Relaxed structures: F-43m InSb(111)A on R-3c RhF3(0001)

4 cells of InSb(111)A on 4 of RhF3(0001), with [1-10] along [1-210]; the film is strained by +4.8% and +4.8% in the plane and −2.6% along its normal. The learned potential PET-MAD placed the film on the substrate, for up to three pairs of terminations. DFT then relaxed up to 6 Å on each side of the interface, with the rest of the substrate held and the rest of the film rigid, and the same atoms of each slab alone.

The interface (120 F, 24 In, 40 Rh and 24 Sb atoms), relaxed in r2SCAN+rVV10:
208
Lattice="-9.6742 0 0 4.8371 -8.3781 0 0 0 60.48" pbc="T T F"
F -3.618 -8.322 7.928
F -6.036 -4.133 7.928
F -0.828 -7.703 7.969
F -3.247 -3.514 7.969
Rh -4.409 -5.156 8.13
Rh -6.827 -0.967 8.13
F -5.542 -6.8 8.308
F 1.483 -5.413 8.329
F -7.96 -2.611 8.308
F -0.936 -1.224 8.329
F -2.643 -5.969 8.352
F -0.717 -4.305 8.437
F -5.062 -1.779 8.352
F -3.136 -0.116 8.437
Rh 4.748 -8.334 9.376
Rh -2.255 -4.366 9.443
Rh 2.329 -4.145 9.376
Rh -4.674 -0.177 9.443
F -3.981 -6.953 10.548
F 0.787 -7.011 10.537
F 3.16 -5.577 10.514
F -6.4 -2.764 10.548
F -1.631 -2.822 10.537
F 0.741 -1.389 10.514
F -3.982 -4.225 10.635
F -6.401 -0.036 10.635
F -1.444 -5.583 10.738
F 0.836 -4.204 10.658
F -3.862 -1.394 10.738
F -1.582 -0.015 10.658
Rh -2.394 -6.994 11.731
Rh 2.402 -6.973 11.702
Rh -4.813 -2.805 11.731
Rh -0.016 -2.784 11.702
F -0.791 -7.007 12.853
F 4.046 -7.007 12.853
F -3.21 -5.56 12.853
F 1.627 -5.56 12.853
F -5.673 -4.189 12.853
F -0.836 -4.189 12.853
F -3.21 -2.818 12.853
F 1.627 -2.818 12.853
F -5.629 -1.371 12.853
F -0.791 -1.371 12.853
F -8.091 0 12.853
F -3.254 0 12.853
Rh -4.837 -5.585 13.981
Rh 0 -5.585 13.981
Rh -7.256 -1.396 13.981
Rh -2.418 -1.396 13.981
F -1.627 -8.352 15.11
F 3.21 -8.352 15.11
F -4.001 -6.982 15.11
F 0.836 -6.982 15.11
F -1.627 -5.611 15.11
F 3.21 -5.611 15.11
F -4.046 -4.163 15.11
F 0.791 -4.163 15.11
F -6.42 -2.793 15.11
F -1.583 -2.793 15.11
F -4.046 -1.422 15.11
F 0.791 -1.422 15.11
Rh -2.418 -4.189 16.238
Rh 2.419 -4.189 16.238
Rh -4.837 0 16.238
Rh 0 0 16.238
F -5.629 -6.956 17.367
F -0.791 -6.956 17.367
F -3.254 -5.585 17.367
F 1.583 -5.585 17.367
F -5.629 -4.215 17.367
F -0.791 -4.215 17.367
F -8.047 -2.767 17.367
F -3.21 -2.767 17.367
F -5.673 -1.396 17.367
F -0.836 -1.396 17.367
F -8.047 -0.025 17.367
F -3.21 -0.025 17.367
Rh -2.418 -6.982 18.495
Rh 2.419 -6.982 18.495
Rh -4.837 -2.793 18.495
Rh 0 -2.793 18.495
F -4.046 -7.007 19.624
F 0.791 -7.007 19.624
F -1.627 -5.56 19.624
F 3.21 -5.56 19.624
F -4.001 -4.189 19.624
F 0.836 -4.189 19.624
F -6.464 -2.818 19.624
F -1.627 -2.818 19.624
F -4.046 -1.371 19.624
F 0.791 -1.371 19.624
F -6.42 0 19.624
F -1.583 0 19.624
Rh -4.837 -5.585 20.752
Rh 0 -5.585 20.752
Rh -7.256 -1.396 20.752
Rh -2.418 -1.396 20.752
F -3.21 -8.352 21.881
F 1.627 -8.352 21.881
F -0.836 -6.982 21.881
F 4.001 -6.982 21.881
F -3.21 -5.611 21.881
F 1.627 -5.611 21.881
F -5.628 -4.163 21.881
F -0.791 -4.163 21.881
F -3.254 -2.793 21.881
F 1.583 -2.793 21.881
F -5.628 -1.422 21.881
F -0.791 -1.422 21.881
Rh -2.418 -4.189 23.009
Rh 2.418 -4.189 23.009
Rh -4.837 0 23.009
Rh 0 0 23.009
F -4.052 -6.954 24.135
F 0.806 -6.967 24.141
F -1.579 -5.569 24.144
F -4.042 -4.218 24.144
F 0.803 -4.227 24.147
F -1.619 -2.771 24.13
F -8.839 -1.406 24.122
F -4.026 -1.41 24.149
F -6.464 -0.013 24.133
F -1.63 -0.024 24.129
F -6.427 -5.582 24.155
F -6.462 -2.787 24.166
Rh -2.424 -6.97 25.25
Rh 2.43 -6.994 25.275
Rh -4.832 -2.816 25.294
Rh 0.006 -2.797 25.251
F -0.801 -1.356 26.335
F -8.092 -0.008 26.332
F -0.787 -7.013 26.367
F 4.039 -7.013 26.432
F -3.225 -5.569 26.41
F 1.671 -5.581 26.432
F -0.812 -4.189 26.399
F -3.195 -2.854 26.407
F 1.619 -2.827 26.405
F -3.248 -0.028 26.401
F -5.64 -4.206 26.466
F -5.601 -1.401 26.452
Rh 0.011 -5.609 27.498
Rh -7.283 -1.382 27.497
Rh -2.39 -1.425 27.502
Rh -4.811 -5.615 27.594
F -1.61 -5.586 28.602
F 0.745 -1.341 28.565
F 0.887 -4.324 28.733
F -1.524 -0.077 28.652
F -6.412 -0.022 28.688
F 0.675 -6.993 28.756
F -6.391 -5.636 28.832
F -3.911 -4.308 28.753
F -1.555 -2.717 28.789
F -3.925 -1.49 28.774
F -4.086 -6.969 28.86
F -6.696 -2.658 28.879
In 2.383 -7.15 29.977
In 0.291 -2.79 30.04
In -2.364 -6.901 30.077
Rh -3.173 -3.074 30.379
Rh -5.619 -1.57 30.396
Sb -5.372 -3.923 31.39
Sb -1.479 -4.512 31.588
Sb -7.734 -0.892 31.614
Sb -3.555 -0.946 31.743
In -5.508 -4.291 34.22
In -0.805 -4.471 34.376
In -7.97 -0.377 34.411
In -3.084 -0.262 34.524
Sb -5.505 -7.163 35.134
Sb -0.738 -7.272 35.206
Sb 1.66 -3.15 35.227
Sb -3.134 -3.035 35.301
In -0.745 -7.258 38.064
In 4.092 -7.258 38.064
In -3.163 -3.069 38.064
In 1.674 -3.069 38.064
Sb -3.163 -5.862 38.905
Sb 1.674 -5.862 38.905
Sb -5.581 -1.673 38.905
Sb -0.744 -1.673 38.905
In -3.163 -5.862 41.735
In 1.674 -5.862 41.735
In -5.582 -1.673 41.735
In -0.745 -1.673 41.735
Sb -5.581 -4.465 42.576
Sb -0.744 -4.465 42.576
Sb -8 -0.276 42.576
Sb -3.163 -0.276 42.576
In -5.582 -4.465 45.406
In -0.745 -4.465 45.406
In -8 -0.276 45.406
In -3.163 -0.276 45.406
Sb -0.744 -7.258 46.247
Sb 4.093 -7.258 46.247
Sb -3.163 -3.069 46.247
Sb 1.674 -3.069 46.247
In 4.078 -7.26 49.108
In -0.761 -7.14 49.096
In -3.074 -3.134 49.098
In 1.553 -3.133 49.098
Sb -5.595 -1.675 49.622
Sb -3.189 -5.872 50.017
Sb 1.675 -5.875 50.01
Sb -0.759 -1.658 50.01
In -5.596 -1.681 52.534

The strained slab of F-43m InSb(111)A alone (24 In and 24 Sb atoms), relaxed in r2SCAN+rVV10:
48
Lattice="-9.6742 0 0 4.8371 -8.3781 0 0 0 34.56" pbc="T T F"
In -3.299 -6.152 6.745
In 1.913 -6.138 6.741
Sb -5.539 -4.378 6.741
In -0.683 -1.627 6.748
Sb -7.698 -0.594 6.739
Sb -3.336 -0.566 6.741
Sb -0.702 -4.634 6.792
In -5.53 -4.63 9.606
In -7.942 -0.449 9.603
In -3.115 -0.447 9.605
In -0.693 -4.635 9.669
Sb -0.695 -7.43 10.491
Sb 4.143 -7.426 10.484
Sb -3.119 -3.233 10.491
Sb 1.727 -3.235 10.491
In -0.707 -7.421 13.321
In 4.13 -7.421 13.321
In -3.126 -3.232 13.321
In 1.712 -3.232 13.321
Sb -3.125 -6.025 14.163
Sb 1.712 -6.025 14.163
Sb -5.544 -1.836 14.163
Sb -0.706 -1.836 14.163
In -3.126 -6.025 16.992
In 1.712 -6.025 16.992
In -5.544 -1.836 16.992
In -0.707 -1.836 16.992
Sb -5.543 -4.629 17.834
Sb -0.706 -4.629 17.834
Sb -7.962 -0.439 17.834
Sb -3.125 -0.439 17.834
In -5.544 -4.629 20.664
In -0.707 -4.629 20.664
In -7.963 -0.44 20.664
In -3.126 -0.44 20.664
Sb -0.706 -7.421 21.505
Sb 4.131 -7.421 21.505
Sb -3.125 -3.232 21.505
Sb 1.712 -3.232 21.505
In 4.116 -7.423 24.366
In -0.723 -7.303 24.354
In -3.037 -3.297 24.356
In 1.591 -3.296 24.356
Sb -5.557 -1.838 24.88
Sb -3.151 -6.035 25.275
Sb 1.712 -6.038 25.268
Sb -0.721 -1.822 25.268
In -5.559 -1.844 27.791

The interface (120 F, 24 In, 40 Rh and 24 Sb atoms), relaxed in r2SCAN+rVV10:
208
Lattice="-9.6742 0 0 4.8371 -8.3781 0 0 0 56" pbc="T T F"
F -3.618 -8.322 6.59
F -0.828 -7.703 6.63
F -6.036 -4.133 6.59
F -3.247 -3.514 6.63
Rh -4.409 -5.156 6.791
Rh -6.827 -0.967 6.791
F -5.542 -6.8 6.969
F -2.643 -5.969 7.013
F 1.483 -5.413 6.991
F -7.96 -2.611 6.969
F -5.062 -1.779 7.013
F -0.936 -1.224 6.991
F -0.717 -4.305 7.099
F -3.136 -0.116 7.099
Rh 4.748 -8.334 8.037
Rh 2.329 -4.145 8.037
Rh -2.255 -4.366 8.105
Rh -4.674 -0.177 8.105
F -3.981 -6.953 9.21
F 0.787 -7.011 9.199
F 3.16 -5.577 9.175
F -6.4 -2.764 9.21
F -1.631 -2.822 9.199
F 0.741 -1.389 9.175
F -3.982 -4.225 9.296
F 0.836 -4.204 9.32
F -6.401 -0.036 9.296
F -1.582 -0.015 9.32
F -1.444 -5.583 9.399
F -3.862 -1.394 9.399
Rh -2.394 -6.994 10.393
Rh 2.402 -6.973 10.363
Rh -4.813 -2.805 10.393
Rh -0.016 -2.784 10.363
F -0.791 -7.007 11.514
F 4.046 -7.007 11.514
F -3.21 -5.56 11.514
F 1.627 -5.56 11.514
F -5.673 -4.189 11.514
F -0.836 -4.189 11.514
F -3.21 -2.818 11.514
F 1.627 -2.818 11.514
F -5.629 -1.371 11.514
F -0.791 -1.371 11.514
F -8.091 0 11.514
F -3.254 0 11.514
Rh -4.837 -5.585 12.643
Rh 0 -5.585 12.643
Rh -7.256 -1.396 12.643
Rh -2.418 -1.396 12.643
F -1.627 -8.352 13.771
F 3.21 -8.352 13.771
F -4.001 -6.982 13.771
F 0.836 -6.982 13.771
F -1.627 -5.611 13.771
F 3.21 -5.611 13.771
F -4.046 -4.163 13.771
F 0.791 -4.163 13.771
F -6.42 -2.793 13.771
F -1.583 -2.793 13.771
F -4.046 -1.422 13.771
F 0.791 -1.422 13.771
Rh -2.418 -4.189 14.9
Rh 2.419 -4.189 14.9
Rh -4.837 0 14.9
Rh 0 0 14.9
F -5.629 -6.956 16.028
F -0.791 -6.956 16.028
F -3.254 -5.585 16.028
F 1.583 -5.585 16.028
F -5.629 -4.215 16.028
F -0.791 -4.215 16.028
F -8.047 -2.767 16.028
F -3.21 -2.767 16.028
F -5.673 -1.396 16.028
F -0.836 -1.396 16.028
F -8.047 -0.025 16.028
F -3.21 -0.025 16.028
Rh -2.418 -6.982 17.157
Rh 2.419 -6.982 17.157
Rh -4.837 -2.793 17.157
Rh 0 -2.793 17.157
F -4.046 -7.007 18.285
F 0.791 -7.007 18.285
F -1.627 -5.56 18.285
F 3.21 -5.56 18.285
F -4.001 -4.189 18.285
F 0.836 -4.189 18.285
F -6.464 -2.818 18.285
F -1.627 -2.818 18.285
F -4.046 -1.371 18.285
F 0.791 -1.371 18.285
F -6.42 0 18.285
F -1.583 0 18.285
Rh -4.837 -5.585 19.414
Rh 0 -5.585 19.414
Rh -7.256 -1.396 19.414
Rh -2.418 -1.396 19.414
F -3.21 -8.352 20.542
F 1.627 -8.352 20.542
F -0.836 -6.982 20.542
F 4.001 -6.982 20.542
F -3.21 -5.611 20.542
F 1.627 -5.611 20.542
F -5.628 -4.163 20.542
F -0.791 -4.163 20.542
F -3.254 -2.793 20.542
F 1.583 -2.793 20.542
F -5.628 -1.422 20.542
F -0.791 -1.422 20.542
Rh -2.418 -4.189 21.671
Rh 2.418 -4.189 21.671
Rh -4.837 0 21.671
Rh 0 0 21.671
F -4.072 -6.981 22.844
F 0.825 -6.949 22.776
F -6.401 -5.568 22.798
F -1.63 -5.628 22.782
F -4.055 -4.203 22.783
F 0.802 -4.235 22.798
F -6.496 -2.78 22.826
F -1.587 -2.764 22.766
F -8.812 -1.375 22.802
F -4.031 -1.405 22.808
F -6.462 -0.03 22.807
F -1.631 -0.004 22.794
Rh 2.438 -6.951 23.928
Rh -4.857 -2.811 23.933
Rh 0.031 -2.79 23.897
Rh -2.434 -7.013 23.951
F -0.838 -4.236 24.942
F 1.573 -8.335 25.043
F -0.73 -7.068 24.954
F -3.191 -2.825 24.97
F -0.733 -1.318 24.958
F -5.635 -6.984 25.106
F -3.277 -5.593 25.075
F 1.673 -5.523 25.069
F -5.652 -4.221 25.084
F -8.044 -2.804 25.092
F -5.648 -1.415 25.114
F -8.027 -0.01 25.183
Rh -2.378 -1.39 26.045
Rh -0.022 -5.645 26.083
Rh -4.863 -5.591 26.29
Rh -7.235 -1.459 26.307
F -1.527 -2.875 27.016
F -1.693 -5.899 27.072
F -3.916 -1.529 27.238
F 0.799 -6.975 27.257
F -1.486 -0.138 27.288
F 0.632 -4.251 27.421
F -6.394 -5.556 27.542
F -4.132 -4.307 27.629
F -6.593 -2.803 27.622
F -8.724 -1.477 27.619
F -4.222 -6.768 27.777
F -6.5 -0.29 27.778
Rh -4.426 -0.118 28.715
Rh -2.253 -4.95 28.791
Sb -0.555 -3.235 28.791
In -5.273 -5.487 29.376
In -7.317 -1.769 29.412
In -2.023 -0.004 29.355
In -0.339 -6.338 29.798
Sb 1.891 -4.579 30.532
Sb -4.397 -8.184 30.619
Sb -4.788 -1.433 30.766
Sb -3.359 -4.002 30.854
In -0.25 -0.344 33.337
In 2.179 -4.536 33.365
In -5.041 -0.39 33.454
In -2.668 -4.539 33.553
Sb -2.658 -7.337 34.275
Sb 2.179 -7.337 34.275
Sb -5.077 -3.148 34.275
Sb -0.239 -3.148 34.275
In -2.659 -7.337 37.105
In 2.179 -7.337 37.105
In -5.077 -3.148 37.105
In -0.24 -3.148 37.105
Sb -5.077 -5.941 37.947
Sb -0.24 -5.941 37.947
Sb -7.495 -1.752 37.947
Sb -2.658 -1.752 37.947
In -5.077 -5.941 40.776
In -0.24 -5.941 40.776
In -7.496 -1.752 40.776
In -2.659 -1.752 40.776
Sb -2.658 -4.544 41.618
Sb 2.179 -4.544 41.618
Sb -5.077 -0.355 41.618
Sb -0.239 -0.355 41.618
In -2.659 -4.545 44.447
In 2.179 -4.545 44.447
In -5.077 -0.356 44.447
In -0.24 -0.356 44.447
Sb 2.179 -7.338 45.225
Sb -2.658 -7.36 45.289
Sb -5.097 -3.138 45.288
Sb -0.22 -3.137 45.29
In 2.169 -7.331 48.048
In -2.667 -6.664 48.025
In -4.486 -3.496 48.023
In -0.841 -3.494 48.025
Sb -5.129 -5.971 49.236
Sb -0.203 -5.972 49.233
Sb -2.667 -1.693 49.223

The strained slab of F-43m InSb(111)A alone (24 In and 24 Sb atoms), relaxed in r2SCAN+rVV10:
48
Lattice="-9.6742 0 0 4.8371 -8.3781 0 0 0 34.56" pbc="T T F"
Sb 1.394 -3.615 6.833
In -5.155 -6.179 7.243
In -0.94 -2.919 8.299
In -7.454 -1.5 8.519
In -0.402 -6.608 9.028
Sb 2.13 -5.282 9.03
Sb -2.716 -4.969 9.024
Sb -4.776 -0.974 9.051
Sb -0.275 -0.31 9.13
In -2.73 -4.663 11.874
In 2.09 -4.627 11.853
In -5.152 -0.497 11.873
In -0.323 -0.47 11.947
Sb -2.739 -7.453 12.737
Sb 2.098 -7.453 12.737
Sb -5.158 -3.264 12.737
Sb -0.321 -3.264 12.737
In -2.74 -7.454 15.567
In 2.097 -7.454 15.567
In -5.158 -3.264 15.567
In -0.321 -3.264 15.567
Sb -5.158 -6.057 16.408
Sb -0.321 -6.057 16.408
Sb -7.576 -1.868 16.408
Sb -2.739 -1.868 16.408
In -5.158 -6.057 19.238
In -0.321 -6.057 19.238
In -7.577 -1.868 19.238
In -2.74 -1.868 19.238
Sb -2.739 -4.661 20.079
Sb 2.098 -4.661 20.079
Sb -5.158 -0.472 20.079
Sb -0.321 -0.472 20.079
In -2.74 -4.661 22.909
In 2.097 -4.661 22.909
In -5.158 -0.472 22.909
In -0.321 -0.472 22.909
Sb 2.098 -7.454 23.686
Sb -5.178 -3.254 23.749
Sb -2.74 -7.476 23.751
Sb -0.301 -3.253 23.751
In 2.088 -7.447 26.51
In -2.748 -6.78 26.487
In -4.567 -3.612 26.484
In -0.922 -3.61 26.487
Sb -5.21 -6.088 27.698
Sb -0.284 -6.088 27.694
Sb -2.748 -1.81 27.685
